Relaxed structures from a DFT study of Sn on Si's site at the stacking fault on (001) in TiSi2 (Fddd)

They can include metastable forms and reference structures, such as a clean host or a free molecule. Learned potentials proposed many of the starting structures, and made any amorphous part.

A guest at one site (Si71SnTi36), relaxed in r2SCAN:
108
Lattice="7.1151 4.1322 0 -7.1573 4.1322 0 -1.1788 -2.0661 25.6527" pbc="T T T"
Si 1.16 0.674 1.021
Ti -1.199 2.067 1.024
Ti 3.558 2.067 1.024
Si -3.561 3.456 1.022
Si 1.196 3.456 1.021
Si 5.953 3.457 1.022
Si -1.24 4.806 1.022
Si 3.518 4.806 1.022
Ti 1.158 6.199 1.025
Si 0.015 1.388 3.148
Si -2.417 2.739 3.149
Si 2.341 2.74 3.15
Ti -4.782 4.128 3.146
Ti -0.024 4.129 3.145
Ti 4.733 4.129 3.146
Si -2.385 5.521 3.149
Si 2.372 5.52 3.15
Si -0.06 6.871 3.15
Ti -0.001 -0.001 5.273
Si -2.363 1.385 5.271
Si 2.395 1.384 5.271
Si -4.797 2.74 5.271
Si -0.04 2.739 5.267
Si 4.716 2.739 5.272
Ti -2.4 4.13 5.273
Ti 2.357 4.13 5.276
Si -0.005 5.517 5.272
Si -1.231 0.674 7.402
Ti -3.583 2.057 7.385
Ti 1.176 2.065 7.382
Si -1.172 3.445 7.395
Si -5.929 3.455 7.399
Si 3.587 3.454 7.404
Si -3.629 4.8 7.401
Si 1.126 4.802 7.407
Ti -1.223 6.193 7.385
Si 1.138 0.694 9.517
Ti 3.554 2.06 9.543
Si -3.54 3.432 9.527
Si 1.212 3.433 9.545
Si 5.954 3.436 9.534
Si -1.222 4.802 9.519
Si 3.509 4.815 9.543
Ti 1.166 6.2 9.549
Ti -1.2 2.064 9.553
Ti -4.816 4.1 11.596
Si -2.296 5.509 11.609
Si 0.02 1.323 11.695
Si -2.419 2.8 11.702
Si 2.343 2.791 11.701
Ti -0.014 4.118 11.674
Ti 4.74 4.136 11.674
Si 2.371 5.449 11.696
Si -0.056 6.946 11.677
Si -5.983 3.343 13.84
Si -1.209 0.746 13.856
Ti -3.58 2.018 13.883
Ti 1.137 2.098 13.899
Si -1.155 3.363 13.883
Si 3.582 3.497 13.864
Sn -3.608 4.845 13.854
Si 1.137 4.87 13.861
Ti -1.18 6.23 13.875
Ti -0.004 -0.002 16.009
Si -2.342 1.383 16.027
Si -4.8 2.766 16.02
Si -0.054 2.76 16.044
Si 4.717 2.765 16.012
Ti 2.356 4.141 16.013
Si 0.016 5.513 16.023
Si 2.317 1.427 16.115
Ti -2.359 4.117 16.091
Ti -2.376 0.002 18.179
Si -4.729 1.397 18.16
Si 0.027 1.387 18.17
Si -7.186 2.744 18.16
Si -2.433 2.729 18.188
Si 2.332 2.769 18.187
Ti -4.774 4.132 18.193
Ti -0.029 4.136 18.185
Si -2.378 5.536 18.178
Si -1.16 -0.674 20.298
Si -3.596 0.68 20.299
Si 1.161 0.68 20.3
Ti -5.958 2.068 20.295
Ti -1.199 2.065 20.304
Ti 3.555 2.068 20.302
Si -3.558 3.46 20.307
Si 1.189 3.463 20.305
Si -1.241 4.814 20.303
Si -1.217 0.676 22.424
Ti -3.576 2.068 22.427
Ti 1.18 2.069 22.426
Si -5.941 3.457 22.422
Si -1.185 3.46 22.425
Si 3.574 3.46 22.424
Si -3.616 4.809 22.426
Si 1.143 4.812 22.424
Ti -1.22 6.202 22.428
Ti -0.001 -0.001 24.548
Ti -2.402 4.131 24.549
Ti 2.356 4.131 24.549
Si -2.361 1.391 24.551
Si 2.396 1.392 24.551
Si -4.797 2.741 24.55
Si -0.039 2.741 24.551
Si 4.718 2.742 24.552
Si -0.004 5.523 24.551

A guest at one site (Si71SnTi36), relaxed in r2SCAN:
108
Lattice="7.1151 4.1322 0 -7.1573 4.1322 0 -1.1788 -2.0661 25.6527" pbc="T T T"
Si 1.161 0.674 1.027
Ti -1.199 2.065 1.03
Ti 3.559 2.066 1.03
Si -3.561 3.455 1.028
Si 1.197 3.455 1.027
Si 5.953 3.456 1.028
Si -1.24 4.805 1.028
Si 3.518 4.806 1.029
Ti 1.159 6.198 1.031
Si 0.015 1.388 3.155
Si -2.416 2.738 3.155
Si 2.341 2.739 3.156
Ti -4.781 4.128 3.152
Ti -0.023 4.129 3.151
Ti 4.734 4.129 3.153
Si -2.385 5.521 3.155
Si 2.373 5.52 3.156
Si -0.058 6.871 3.156
Ti 0.001 -0.002 5.281
Si -2.362 1.385 5.278
Si 2.397 1.385 5.276
Si -4.796 2.739 5.278
Si -0.039 2.739 5.275
Si 4.718 2.739 5.278
Ti -2.399 4.13 5.279
Ti 2.359 4.13 5.282
Si -0.004 5.517 5.277
Si -1.23 0.669 7.407
Ti -3.58 2.061 7.392
Ti 1.177 2.061 7.388
Si -5.927 3.453 7.409
Si -1.17 3.453 7.402
Si 3.588 3.455 7.408
Si -3.63 4.802 7.406
Si 1.128 4.803 7.411
Ti -1.223 6.193 7.392
Si 1.154 0.69 9.535
Ti -1.2 2.064 9.545
Ti 3.563 2.064 9.548
Si -3.549 3.437 9.541
Si 1.208 3.432 9.538
Si 5.967 3.435 9.544
Si -1.239 4.811 9.536
Si 3.511 4.82 9.545
Ti 1.161 6.196 9.557
Si 0.006 1.322 11.67
Si -2.419 2.792 11.686
Si 2.357 2.797 11.677
Ti -4.782 4.128 11.656
Ti -0.015 4.119 11.665
Ti 4.736 4.128 11.672
Si -2.362 5.478 11.672
Si 2.376 5.465 11.7
Si -0.053 6.933 11.697
Si -3.536 4.818 13.749
Si -1.218 0.747 13.844
Ti 1.138 2.104 13.792
Si -1.191 3.395 13.826
Si 1.135 4.88 13.846
Ti -3.584 2.066 13.876
Si -5.944 3.406 13.853
Si 3.568 3.408 13.86
Ti -1.219 6.208 13.872
Ti -0.046 -0.023 16.004
Si -2.347 1.388 16.013
Sn 2.39 1.379 16.01
Si -4.831 2.7 16.034
Si -0.097 2.779 15.985
Si 4.778 2.818 16.009
Ti -2.361 4.11 15.986
Ti 2.354 4.182 16.011
Si 0.009 5.511 16.008
Ti -2.369 0.01 18.178
Si -4.717 1.398 18.182
Si 0.035 1.394 18.153
Si -7.195 2.733 18.165
Si -2.438 2.741 18.163
Ti -0.03 4.135 18.176
Si -2.378 5.522 18.153
Si 2.323 2.843 18.253
Ti -4.781 4.089 18.252
Si -1.16 -0.676 20.297
Si -3.589 0.674 20.308
Si 1.156 0.687 20.314
Ti -5.955 2.071 20.303
Ti -1.199 2.065 20.296
Ti 3.558 2.06 20.306
Si -3.547 3.453 20.324
Si 1.168 3.468 20.325
Si -1.241 4.815 20.295
Si -1.217 0.675 22.426
Ti -3.576 2.064 22.437
Ti 1.179 2.068 22.437
Si -5.941 3.459 22.43
Si -1.186 3.458 22.425
Si 3.573 3.455 22.427
Si -3.618 4.806 22.435
Si 1.142 4.816 22.433
Ti -1.221 6.199 22.429
Ti -0.002 -0.001 24.554
Si -2.36 1.39 24.558
Si 2.396 1.39 24.559
Si -4.797 2.742 24.558
Si -0.041 2.74 24.557
Si 4.719 2.74 24.557
Ti -2.401 4.13 24.555
Ti 2.356 4.13 24.553
Si -0.006 5.523 24.558

A guest at one site (Si71SnTi36), relaxed in r2SCAN:
108
Lattice="7.1151 4.1322 0 -7.1573 4.1322 0 -1.1788 -2.0661 25.6527" pbc="T T T"
Si 1.16 0.674 1.036
Ti -1.199 2.066 1.035
Ti 3.558 2.067 1.036
Si -3.562 3.457 1.034
Si 1.197 3.458 1.033
Si 5.954 3.455 1.032
Si -1.239 4.809 1.033
Si 3.517 4.805 1.034
Ti 1.159 6.198 1.036
Si 0.015 1.39 3.162
Si -2.416 2.739 3.161
Si 2.341 2.74 3.161
Ti -4.781 4.129 3.158
Ti -0.023 4.129 3.158
Ti 4.734 4.129 3.157
Si -2.385 5.521 3.16
Si 2.373 5.522 3.161
Si -0.058 6.872 3.161
Ti 0.001 -0.001 5.287
Si -2.361 1.386 5.283
Si 2.396 1.386 5.283
Si -4.798 2.74 5.283
Si -0.04 2.74 5.283
Si 4.718 2.74 5.282
Ti -2.399 4.131 5.286
Ti 2.358 4.132 5.285
Si -0.004 5.518 5.283
Si -1.23 0.671 7.414
Ti -3.581 2.062 7.396
Ti 1.177 2.062 7.397
Si -5.927 3.455 7.413
Si -1.17 3.455 7.414
Si 3.587 3.454 7.412
Si -3.63 4.804 7.414
Si 1.127 4.803 7.413
Ti -1.223 6.194 7.396
Si 1.155 0.688 9.547
Si -3.55 3.436 9.545
Si 1.208 3.436 9.546
Si 5.965 3.436 9.545
Si -1.246 4.82 9.547
Si 3.512 4.819 9.543
Ti -1.198 2.065 9.556
Ti 3.56 2.065 9.557
Ti 1.162 6.196 9.556
Si 0.018 1.332 11.69
Si -2.416 2.799 11.691
Si 2.345 2.801 11.695
Ti -4.774 4.132 11.668
Ti -0.019 4.128 11.667
Ti 4.735 4.127 11.664
Si -2.383 5.463 11.694
Si 2.384 5.467 11.687
Si -0.053 6.93 11.689
Si -1.234 0.747 13.817
Si -5.936 3.392 13.83
Si -1.193 3.41 13.837
Si 3.574 3.396 13.848
Si -3.614 4.874 13.844
Si 1.166 4.858 13.817
Ti -3.582 2.074 13.871
Ti 1.176 2.063 13.865
Ti -1.224 6.21 13.856
Ti -0.001 0.052 15.906
Si 0.009 5.41 15.907
Si -2.345 1.382 15.996
Si 2.412 1.389 15.997
Si -4.812 2.769 16.007
Si -0.058 2.756 15.982
Si 4.713 2.771 16.003
Ti -2.407 4.131 15.991
Ti 2.364 4.136 15.989
Si 0.051 1.448 18.127
Sn -7.174 2.747 18.142
Si -2.431 2.735 18.15
Si 2.323 2.745 18.15
Ti -2.417 0.027 18.181
Si -4.676 1.386 18.172
Ti -0.021 4.088 18.155
Ti -4.733 4.162 18.167
Si -2.445 5.481 18.151
Si -3.602 0.674 20.318
Si 1.159 0.672 20.287
Ti -1.195 2.071 20.294
Ti 3.551 2.063 20.293
Si -3.549 3.458 20.3
Si 1.203 3.461 20.299
Si -1.229 4.815 20.291
Si -1.241 -0.623 20.389
Ti -5.919 2.046 20.37
Ti -3.584 2.066 22.437
Ti 1.18 2.064 22.428
Si 3.573 3.45 22.435
Si -5.947 3.465 22.442
Si -1.186 3.459 22.422
Si -3.616 4.807 22.424
Ti -1.216 6.194 22.443
Si -1.213 0.703 22.452
Si 1.138 4.792 22.451
Ti -0.002 0 24.565
Si -2.369 1.395 24.566
Si 2.396 1.392 24.559
Si -4.798 2.742 24.564
Si -0.039 2.742 24.558
Si 4.719 2.74 24.561
Ti -2.4 4.132 24.555
Ti 2.359 4.129 24.564
Si 0 5.524 24.568

A guest at one site (Si71SnTi36), relaxed in r2SCAN:
108
Lattice="7.1151 4.1322 0 -7.1573 4.1322 0 -1.1788 -2.0661 25.6527" pbc="T T T"
Si 1.161 0.673 1.033
Ti -1.199 2.063 1.037
Si 1.197 3.448 1.044
Si -3.562 3.458 1.031
Ti 1.152 6.197 1.044
Ti 3.563 2.061 1.051
Si 5.949 3.464 1.052
Si -1.242 4.791 1.061
Si 3.522 4.836 1.062
Si 0.016 1.389 3.169
Si -2.415 2.74 3.168
Si 2.343 2.738 3.171
Ti -4.779 4.13 3.163
Ti -0.02 4.127 3.172
Ti 4.735 4.13 3.173
Si -2.38 5.522 3.178
Si 2.365 5.525 3.176
Si -0.059 6.872 3.173
Ti 0.001 -0.001 5.297
Si -2.361 1.387 5.294
Si 2.397 1.384 5.293
Si -4.796 2.743 5.294
Si -0.04 2.738 5.295
Si 4.718 2.739 5.297
Ti -2.399 4.13 5.298
Ti 2.359 4.131 5.296
Si -0.005 5.518 5.295
Si -1.23 0.67 7.426
Ti -3.581 2.061 7.408
Ti 1.177 2.061 7.407
Si -5.928 3.454 7.424
Si -1.169 3.454 7.425
Si 3.587 3.455 7.426
Si -3.63 4.803 7.426
Si 1.128 4.802 7.426
Ti -1.223 6.193 7.408
Si 1.154 0.687 9.558
Ti -1.197 2.063 9.568
Ti 3.561 2.063 9.569
Si -3.55 3.435 9.557
Si 1.207 3.435 9.557
Si 5.965 3.435 9.557
Si -1.245 4.819 9.558
Si 3.512 4.819 9.558
Ti 1.161 6.196 9.569
Si 0.018 1.33 11.704
Si -2.413 2.8 11.703
Si 2.345 2.8 11.702
Ti -4.777 4.128 11.679
Ti -0.019 4.128 11.679
Ti 4.739 4.128 11.679
Si -2.381 5.461 11.705
Si 2.376 5.462 11.705
Si -0.055 6.932 11.703
Si -1.214 0.737 13.846
Si -5.946 3.401 13.85
Si -1.185 3.398 13.849
Si 3.571 3.4 13.848
Si -3.618 4.869 13.845
Si 1.138 4.871 13.846
Ti -3.58 2.071 13.874
Ti 1.176 2.072 13.872
Ti -1.222 6.202 13.873
Ti -0.002 0.004 15.988
Si -2.355 1.371 15.99
Si 2.404 1.381 15.987
Si -4.807 2.765 15.996
Si -0.049 2.764 15.998
Si 4.708 2.764 15.994
Ti -2.402 4.135 15.978
Ti 2.354 4.139 15.978
Si 0.004 5.511 15.997
Ti -2.382 0 18.147
Si -4.734 1.401 18.126
Si 0.03 1.394 18.139
Si -7.187 2.745 18.137
Si -2.403 2.733 18.107
Si 2.31 2.75 18.109
Ti -4.78 4.144 18.139
Si -2.365 5.519 18.118
Ti -0.023 4.139 18.155
Ti 3.559 2.115 20.189
Si -3.554 3.36 20.179
Si -1.153 -0.664 20.27
Si -3.605 0.678 20.253
Si 1.168 0.688 20.278
Ti -5.964 2.064 20.272
Ti -1.193 2.07 20.272
Si 1.204 3.461 20.271
Si -1.244 4.816 20.283
Si -1.222 0.678 22.412
Ti -3.576 2.024 22.403
Ti 1.141 2.091 22.429
Si -6.012 3.417 22.412
Si -1.129 3.448 22.436
Si 3.592 3.512 22.388
Sn -3.612 4.812 22.412
Si 1.14 4.803 22.413
Ti -1.176 6.226 22.416
Si 4.718 2.735 24.548
Ti -0.006 -0.004 24.552
Si -2.354 1.396 24.559
Si -4.787 2.744 24.552
Si -0.044 2.735 24.577
Ti -2.358 4.11 24.632
Ti 2.363 4.137 24.553
Si 0.009 5.525 24.56
Si 2.316 1.445 24.651

A guest at one site (Si71SnTi36), relaxed in r2SCAN:
108
Lattice="7.1151 4.1322 0 -7.1573 4.1322 0 -1.1788 -2.0661 25.6527" pbc="T T T"
Si 1.154 0.665 1.036
Ti -1.193 2.07 1.035
Si 5.947 3.45 1.028
Si 1.202 3.454 1.024
Si -1.246 4.804 1.035
Ti 1.151 6.197 1.035
Ti 3.556 2.019 1.114
Si -3.552 3.459 1.054
Si 3.512 4.905 1.127
Si 0.015 1.388 3.167
Si -2.409 2.735 3.178
Si 2.338 2.748 3.185
Ti -4.776 4.134 3.171
Ti -0.02 4.127 3.163
Ti 4.737 4.123 3.178
Si -2.369 5.516 3.195
Si 2.346 5.531 3.195
Si -0.059 6.873 3.165
Ti -0.001 -0.002 5.298
Si -2.362 1.383 5.298
Si 2.396 1.386 5.3
Si -4.797 2.748 5.303
Si -0.04 2.739 5.296
Si 4.715 2.736 5.306
Ti -2.399 4.127 5.308
Ti 2.358 4.131 5.308
Si -0.005 5.517 5.296
Si -1.229 0.669 7.43
Ti -3.581 2.061 7.412
Ti 1.176 2.061 7.412
Si -5.931 3.455 7.43
Si -1.169 3.454 7.431
Si 3.587 3.453 7.433
Si -3.63 4.804 7.432
Si 1.125 4.802 7.431
Ti -1.222 6.192 7.414
Si 1.154 0.687 9.563
Ti -1.197 2.063 9.574
Ti 3.561 2.063 9.575
Si -3.55 3.434 9.562
Si 1.207 3.434 9.562
Si 5.964 3.434 9.563
Si -1.246 4.819 9.564
Si 3.512 4.819 9.564
Ti 1.161 6.196 9.574
Si 0.017 1.329 11.71
Si -2.413 2.8 11.708
Si 2.344 2.799 11.708
Ti -4.777 4.128 11.684
Ti -0.019 4.127 11.684
Ti 4.738 4.128 11.685
Si -2.382 5.461 11.711
Si 2.375 5.461 11.711
Si -0.055 6.931 11.708
Si -1.217 0.737 13.853
Ti -3.58 2.07 13.878
Ti 1.177 2.07 13.878
Si -5.944 3.399 13.854
Si -1.187 3.4 13.854
Si 3.571 3.398 13.855
Si -3.617 4.869 13.851
Si 1.139 4.869 13.852
Ti -1.223 6.203 13.878
Ti -0.002 0.003 15.989
Si -2.355 1.376 15.999
Si 2.403 1.38 15.996
Si -4.807 2.762 16
Si -0.048 2.763 15.998
Si 4.708 2.765 16.001
Ti -2.403 4.135 15.99
Ti 2.354 4.137 15.987
Si 0.004 5.513 15.998
Si -4.727 1.395 18.135
Si 0.031 1.395 18.131
Si -7.188 2.744 18.135
Si -2.421 2.74 18.128
Si 2.324 2.744 18.125
Ti -4.776 4.137 18.145
Ti -0.022 4.14 18.145
Si -2.371 5.529 18.133
Ti -2.378 0.004 18.154
Si -3.564 3.429 20.245
Si 1.201 3.475 20.245
Si -1.16 -0.673 20.273
Si -3.594 0.68 20.276
Si 1.167 0.674 20.255
Ti -5.958 2.072 20.269
Ti -1.193 2.069 20.262
Ti 3.553 2.074 20.255
Si -1.238 4.822 20.263
Ti 1.137 2.091 22.326
Si -3.533 4.757 22.306
Si -1.227 0.676 22.398
Ti -3.583 2.063 22.406
Si -5.941 3.466 22.409
Si -1.178 3.465 22.38
Si 3.565 3.456 22.406
Si 1.136 4.805 22.399
Ti -1.214 6.205 22.407
Ti -0.044 -0.025 24.543
Si -2.358 1.398 24.546
Sn 2.393 1.389 24.545
Si -0.093 2.753 24.522
Si 4.79 2.784 24.546
Ti -2.362 4.109 24.529
Si 0.004 5.523 24.546
Si -4.814 2.689 24.569
Ti 2.356 4.177 24.556
